Relaxed structures: amorphous B52N28Si20 at 2.485 g/cm³

A learned potential made each cell by melting and quenching, and DFT then relaxed it at 0 K.

A cell of the glass, at a fixed density (B52N28Si20), relaxed in r2SCAN+rVV10:
100
Lattice="10.0433 0 0 0 10.0433 0 0 0 10.0433" pbc="T T T"
B 0.414 0.694 0.023
Si 5.655 2.051 0.096
N 9.493 6.886 0.221
Si 7.245 0.11 0.483
B 7.679 2.373 0.519
B 0.849 6.602 0.523
N 7.064 6.645 0.547
N 5.077 5.108 0.739
B 9.099 1.25 0.964
B 3.034 2.041 1.071
N 2.837 3.654 1.119
B 8.404 6.626 1.095
B 1.66 9.997 1.052
B 6.065 5.94 1.303
B 4.544 8.977 1.344
N 1.572 7.218 1.547
B 5.677 0.094 1.781
B 4.678 1.664 1.79
B 4.09 4.464 1.756
B 2.957 6.912 1.829
N 4.064 7.81 1.949
B 8.154 2.13 2.073
B 2.031 2.993 2.349
N 1.599 9.492 2.34
N 3.465 5.71 2.542
N 8.391 6.258 2.497
B 1.003 8.191 2.5
B 9.703 1.706 2.638
N 0.57 2.935 2.552
B 3.227 1.773 2.778
N 5.984 6.263 2.767
B 4.639 2.987 2.934
B 0.04 4.241 2.902
B 8.515 4.904 3.035
B 4.618 6.914 3.019
B 7.264 6.968 3.098
N 0.946 5.285 3.272
Si 6.467 0.745 3.428
B 2.43 5.136 3.567
N 0.164 7.799 3.586
Si 2.381 0.22 3.724
B 8.294 1.723 3.723
B 3.004 3.302 3.788
B 6.121 5.164 3.829
N 7.404 4.556 3.898
B 0.395 6.431 4.01
B 9.573 0.585 4.054
N 7.292 7.997 4.057
B 5.545 2.332 4.5
B 4.52 3.675 4.487
N 4.738 7.469 4.507
Si 8.948 8.705 4.457
N 5.073 4.988 4.762
N 2.727 5.848 4.844
Si 7.331 3.184 4.951
B 6.166 7.718 5.006
B 5.388 0.569 5.108
Si 3.991 9.114 5.056
B 1.005 0.773 5.175
B 4.127 6.088 5.228
Si 2.304 2.393 5.412
Si 9.499 2.138 5.501
N 0.372 6.264 5.462
B 4.578 1.938 5.836
B 1.704 5.854 5.775
N 8.856 8.097 6.126
N 6.379 7.485 6.42
B 9.843 7.104 6.468
N 4.245 6.185 6.719
Si 6.299 0.921 6.84
Si 1.096 3.644 6.897
B 7.702 7.738 6.965
Si 1.033 9.94 7.037
B 3.509 2.042 7.134
N 1.958 5.389 7.149
Si 7.022 3.547 7.293
B 5.438 6.702 7.257
Si 3.032 8.905 7.312
Si 8.498 1.394 7.46
B 3.391 5.391 7.491
N 0.136 6.884 7.86
B 2.658 0.898 8.082
Si 4.835 3.115 8.141
B 1.204 6.067 8.246
N 7.882 7.403 8.363
B 9.774 0.157 8.513
B 1.097 1.423 8.666
B 0.726 3.1 8.712
N 3.767 4.672 8.713
N 5.632 6.388 8.652
Si 5.766 0.002 8.796
B 9.199 7.156 8.866
Si 8.686 3.239 9.005
B 6.85 6.872 9.202
B 4.838 5.426 9.414
Si 3.663 9.429 9.497
N 1.572 5.811 9.591
Si 2.157 4.183 9.653
B 2.268 0.985 9.953
B 9.121 9.791 9.981

A cell of the glass, at a fixed density (B52N28Si20), relaxed in r2SCAN+rVV10:
100
Lattice="10.0433 0 0 0 10.0433 0 0 0 10.0433" pbc="T T T"
Si 8.604 8.032 0.148
B 5.34 7.481 0.317
B 3.755 4.379 0.47
B 7.283 5.043 0.558
B 4.461 2.645 0.732
Si 2.54 7.803 0.651
B 6.344 0.22 0.759
B 9.932 9.457 0.851
Si 9.216 4.836 1.019
B 5.226 8.922 1.193
B 5.939 1.937 1.295
Si 1.805 0.348 1.378
Si 0.516 2.944 1.388
Si 0.631 6.59 1.716
Si 6.435 6.599 1.735
B 4.119 3.861 2.015
B 9.414 8.22 1.985
B 7.172 1.04 2.111
Si 2.229 4.453 2.121
B 3.301 8.679 2.262
Si 9.2 1.291 2.417
B 6.641 4.701 2.353
B 6.348 9.547 2.384
B 4.667 2.334 2.463
B 0.276 9.641 2.481
B 6.323 2.345 2.938
Si 7.668 8.143 2.898
B 4.718 9.274 2.895
Si 3.403 0.886 2.961
B 5.391 3.742 3.207
B 1.672 9.113 3.445
B 1.563 5.905 3.564
B 7.235 1.442 4.031
B 1.979 7.528 4.012
Si 7.662 4.888 4.059
B 3.504 8.893 4.122
N 8.703 1.891 4.178
N 2.548 0.05 4.316
B 8.867 3.335 4.305
B 0.169 5.275 4.285
B 2.748 4.781 4.449
N 8.944 5.962 4.53
N 0.107 3.847 4.562
B 5.172 4.613 4.614
N 7.815 8.164 4.659
N 4.013 5.421 4.773
B 1.191 2.984 4.979
N 6.865 0.495 5.067
B 9.633 1.16 5.096
B 8.862 7.275 5.088
N 3.031 7.762 5.078
N 2.49 3.553 5.228
B 7.883 9.496 5.178
N 0.901 1.637 5.286
B 4.041 6.706 5.375
N 6.386 4.933 5.47
N 9.18 9.981 5.643
B 2.02 0.683 5.652
N 9.897 7.701 6.005
B 0.149 9.078 6.068
B 6.549 1.043 6.339
B 3.214 2.819 6.341
B 6.275 6.201 6.308
N 5.103 7.018 6.261
N 3.135 1.369 6.416
B 6.904 3.76 6.37
N 6.241 2.487 6.472
B 2.553 8.409 6.599
N 1.461 9.551 6.562
B 0.53 6.884 6.973
B 5.055 8.255 7.041
N 3.848 9.052 7.039
B 3.934 0.443 7.205
N 7.332 6.486 7.206
N 7.94 4.108 7.276
B 8.392 5.5 7.314
N 1.907 7.211 7.335
N 3.875 3.473 7.492
N 9.787 5.776 7.504
B 6.372 0.102 7.783
N 6.218 8.631 7.786
Si 5.312 2.672 7.94
B 0.526 4.69 8.015
N 4.95 0.928 8.227
B 8.621 3.166 8.208
B 2.511 6.267 8.228
N 10.029 3.365 8.262
B 6.928 7.43 8.262
Si 1.131 0.036 8.433
N 1.85 5.009 8.385
Si 2.854 3.715 8.901
Si 1.064 2.27 9.129
Si 7.698 0.561 9.231
N 7.895 2.329 9.162
B 9.447 9.544 9.298
Si 3.983 6.265 9.661
Si 6.538 3.339 9.804
B 2.574 9.65 9.753
Si 4.328 0.708 9.907
B 7.097 6.78 9.89

A cell of the glass, at a fixed density (B52N28Si20), relaxed in r2SCAN+rVV10:
100
Lattice="10.0433 0 0 0 10.0433 0 0 0 10.0433" pbc="T T T"
Si 6.105 1.599 0.121
Si 2.154 5.686 0.052
B 7.293 9.099 0.093
Si 1.268 1.748 0.174
B 4.183 1.736 0.214
N 8.729 5.683 0.18
N 7.349 7.786 0.706
N 6.65 0.11 0.824
B 0.137 3.305 0.776
N 0.868 4.686 0.908
B 2.988 0.539 1.084
B 9.862 5.765 1.083
B 2.917 2.274 1.209
Si 5.599 3.642 1.154
B 9.273 0.216 1.276
Si 3.534 6.653 1.69
B 6.939 7.589 2.09
Si 0.317 8.57 2.091
Si 2.684 8.848 2.086
B 6.332 9.987 2.226
N 9.973 6.64 2.282
N 8.801 1.056 2.372
N 9.979 3.216 2.395
B 1.277 4.089 2.355
N 2.6 3.155 2.473
B 10.005 1.79 2.772
N 7.326 6.36 2.766
N 6.349 8.695 2.814
N 6.306 1.154 3.05
B 7.676 1.639 3.08
Si 4.267 3.892 3.066
B 8.761 6.446 3.274
B 8.954 3.703 3.365
N 1.06 1.347 3.522
B 2.333 2.063 3.524
B 3.836 5.798 3.504
Si 0.895 5.551 3.639
B 6.466 5.829 3.749
B 5.203 1.808 3.793
N 8.02 2.785 3.905
N 9.093 5.025 4.003
B 9.637 8.732 3.984
B 3.652 1.189 4.182
N 8.93 7.543 4.32
Si 3.359 9.279 4.281
Si 5.584 8.557 4.396
B 5.235 6.592 4.501
B 5.338 3.225 4.746
B 2.553 5.376 4.725
B 0.79 0.712 4.809
B 6.339 4.626 4.982
N 9.831 9.747 4.999
B 7.24 3.171 5.14
B 8.02 5.025 5.097
B 3.744 6.571 5.104
B 2.697 2.11 5.397
B 4.536 1.73 5.501
B 8.527 7.349 5.67
B 2.534 3.916 5.765
N 1.587 1.192 5.892
N 8.102 6.059 6.108
B 4.098 3.146 6.165
Si 5.585 0.066 6.338
Si 2.901 8.084 6.29
B 9.361 9.552 6.344
Si 5.223 5.578 6.404
B 2.932 5.871 6.353
N 7.468 2.567 6.496
N 8.479 8.433 6.611
N 9.828 3.425 6.657
B 0.985 3.91 6.729
B 8.503 3.452 7.048
Si 1.061 6.808 7.079
B 1.093 1.049 7.226
B 4.885 1.826 7.239
B 3.735 4.474 7.218
N 9.863 0.28 7.461
B 6.627 2.028 7.503
B 2.121 4.916 7.508
B 7.891 5.787 7.483
B 7.972 8.23 7.909
Si 4.474 8.796 7.943
N 8.079 4.515 8.046
Si 5.601 6.806 8.304
N 7.496 6.901 8.411
B 2.095 1.441 8.481
B 3.798 1.614 8.509
B 9.186 0.033 8.714
N 7.186 1.853 8.854
B 3.139 4.362 8.876
N 8.01 9.25 8.865
Si 1.257 7.733 9.291
Si 2.787 9.675 9.327
B 8.551 4.486 9.389
B 8.498 2.019 9.537
B 2.977 2.773 9.508
N 8.997 3.254 9.941
B 7.889 6.777 9.887
N 9.367 0.816 9.959
Si 4.673 5.44 9.963

A cell of the glass, at a fixed density (B52N28Si20), relaxed in r2SCAN+rVV10:
100
Lattice="10.0433 0 0 0 10.0433 0 0 0 10.0433" pbc="T T T"
Si 6.087 1.695 0.134
B 8.998 3.713 0.083
B 10.036 5.081 0.21
B 2.477 9.307 0.239
B 0.585 3.415 0.339
Si 3.934 7.415 0.413
B 0.999 8.212 0.363
B 4.197 2.332 0.485
Si 5.768 9.514 0.469
B 3.305 5.543 0.698
B 9.393 2.226 0.806
Si 1.514 6.304 0.771
B 9.506 0.569 1.349
B 3.979 9.159 1.375
B 0.978 9.627 1.371
Si 7.57 2.797 1.555
Si 7.829 9.223 1.57
B 6.537 5.429 1.654
B 2.609 0.195 1.765
B 3.077 1.78 1.802
Si 1.649 3.117 2.019
B 1.026 7.941 2.17
B 4.555 2.39 2.313
N 6.89 4.154 2.332
B 2.795 4.804 2.296
Si 4.637 5.867 2.271
Si 7.637 6.987 2.357
B 9.253 1.954 2.637
B 4.292 7.897 2.672
B 1.747 9.322 2.995
B 3.501 9.451 3.061
B 8.641 0.372 3.161
N 0.367 2.705 3.223
B 5.87 3.568 3.224
B 4.246 4.061 3.162
B 6.887 0.131 3.309
B 5.742 1.531 3.309
B 2.634 7.916 3.291
Si 1.758 6.177 3.376
Si 9.659 6.976 3.417
B 3.998 1.003 3.493
B 7.473 1.728 3.461
Si 6.143 8.382 3.463
Si 10.025 9.175 3.913
N 6.364 2.587 4.344
N 3.24 1.637 4.623
Si 3.451 3.32 4.699
Si 0.618 2.923 4.871
N 1.938 3.935 5.216
B 2.409 0.975 5.572
N 9.348 3.695 5.653
N 1.014 1.494 5.788
B 5.898 2.693 5.871
B 1.908 5.092 6.02
B 9.42 5.087 6.013
N 4.502 3.591 6.145
N 5.702 5.768 6.147
N 8.169 5.79 6.144
B 4.46 5.081 6.178
B 6.953 5.07 6.266
N 0.636 5.712 6.335
N 3.185 5.741 6.275
B 5.651 7.211 6.269
N 4.357 7.884 6.296
N 2.902 9.908 6.329
B 8.147 7.197 6.45
B 4.289 9.314 6.405
B 8.436 2.999 6.47
B 3.136 7.149 6.488
N 6.903 7.922 6.451
N 7.053 3.619 6.702
N 5.534 9.977 6.742
B 0.119 1.122 6.811
B 0.609 7.071 6.756
B 5.367 1.364 6.885
N 1.872 7.768 6.929
N 9.39 7.774 6.874
B 1.853 9.183 6.97
N 8.872 1.773 7.105
B 6.736 9.221 7.096
B 3.833 3.039 7.394
N 0.672 10.005 7.692
N 4.299 1.787 7.806
N 7.837 9.762 7.947
B 7.858 1.184 7.981
B 6.56 3.395 8.158
N 2.91 3.769 8.235
Si 9.325 8.89 8.152
B 1.662 0.806 8.55
N 6.87 2.045 8.596
N 5.718 4.366 8.84
Si 1.658 2.825 8.909
Si 5.686 7.699 9.088
N 2.794 0.214 9.152
B 3.876 1.279 9.183
B 8.539 5.188 9.544
N 9.807 7.928 9.509
Si 4.106 4.102 9.627
B 9.46 6.543 9.639
Si 6.614 5.667 9.713

A cell of the glass, at a fixed density (B52N28Si20), relaxed in r2SCAN+rVV10:
100
Lattice="10.0433 0 0 0 10.0433 0 0 0 10.0433" pbc="T T T"
N 0.559 9.246 0.141
B 1.952 3.377 0.176
B 7.493 9.869 0.195
B 8.196 6.216 0.35
B 3.586 6.803 0.381
N 6.856 1.065 0.451
B 9.418 8.541 0.471
Si 2.167 8.83 0.578
Si 1.97 5.829 0.918
N 3.251 0.149 0.982
B 0.861 2.512 1.074
B 5.903 5.827 1.087
Si 7.462 2.581 1.245
N 4.756 6.747 1.288
N 8.249 9.055 1.346
N 7.327 6.574 1.496
B 7.187 8.005 1.756
B 9.337 2.691 1.894
B 1.794 4.047 1.874
B 4.792 7.748 2.304
Si 9.777 4.562 2.39
N 6.045 8.473 2.435
Si 5.89 4.009 2.509
Si 1.899 7.62 2.525
Si 3.567 0.015 2.673
B 8.588 9.855 2.687
Si 0.883 1.43 2.771
N 9.969 0.004 2.95
N 3.586 8.279 3.026
B 6.167 9.732 3.12
N 5.058 0.527 3.339
Si 8.038 6.002 3.318
B 2.886 3.736 3.378
N 7.488 0.081 3.553
N 2.377 0.841 3.641
B 9.843 2.889 3.614
B 1.273 3.753 3.636
B 4.402 3.136 3.684
N 6.552 5.19 3.743
B 0.467 8.922 3.729
B 5.063 1.647 4.29
B 3.071 2.003 4.369
B 5.468 5.607 4.664
Si 9.197 7.65 4.694
B 3.179 8.258 4.705
B 1.834 9.374 4.731
B 4.197 4.407 4.848
Si 1.883 6.561 4.756
B 2.408 4.632 4.887
Si 7.442 0.72 5.206
Si 9.134 2.277 5.319
N 5.874 1.456 5.485
N 5.508 6.831 5.462
N 2.974 2.183 5.804
B 4.375 7.749 5.797
B 0.329 6.488 5.98
B 1.262 4.987 6.106
B 1.343 0.012 6.208
B 3.242 3.595 6.225
Si 7.66 3.824 6.245
B 8.276 8.392 6.412
N 7.41 9.595 6.479
B 0.346 1.386 6.632
Si 5.314 3.92 6.662
B 2.172 1.368 6.771
B 5.675 1.932 6.867
Si 8.747 5.749 6.958
Si 5.844 6.808 7.165
N 4.462 7.925 7.28
N 7.609 7.183 7.398
B 0.386 7.388 7.371
B 0.839 4.164 7.517
N 9.45 8.532 7.501
B 0.235 9.816 7.513
B 2.153 9.71 7.707
B 2.512 3.885 7.823
N 5.627 5.236 7.839
B 6.989 10.012 7.787
B 1.238 2.39 7.864
N 6.142 1.144 8.033
B 3.37 8.428 8.149
B 9.792 1.468 8.313
Si 8.434 2.989 8.322
B 9.611 4.683 8.51
B 8.329 8.076 8.502
B 2.33 1.097 8.714
N 7.473 9.236 8.959
B 0.787 0.22 9.101
Si 0.525 6.345 9.122
N 2.934 3.814 9.255
B 5.878 1.435 9.456
B 0.997 1.88 9.463
Si 5.853 4.662 9.482
N 3.245 7.937 9.521
B 4.329 3.392 9.561
N 7.391 3.594 9.72
B 8.446 4.721 9.733
N 9.037 7.301 9.793
B 3.472 1.088 9.934
N 4.613 2.039 9.876
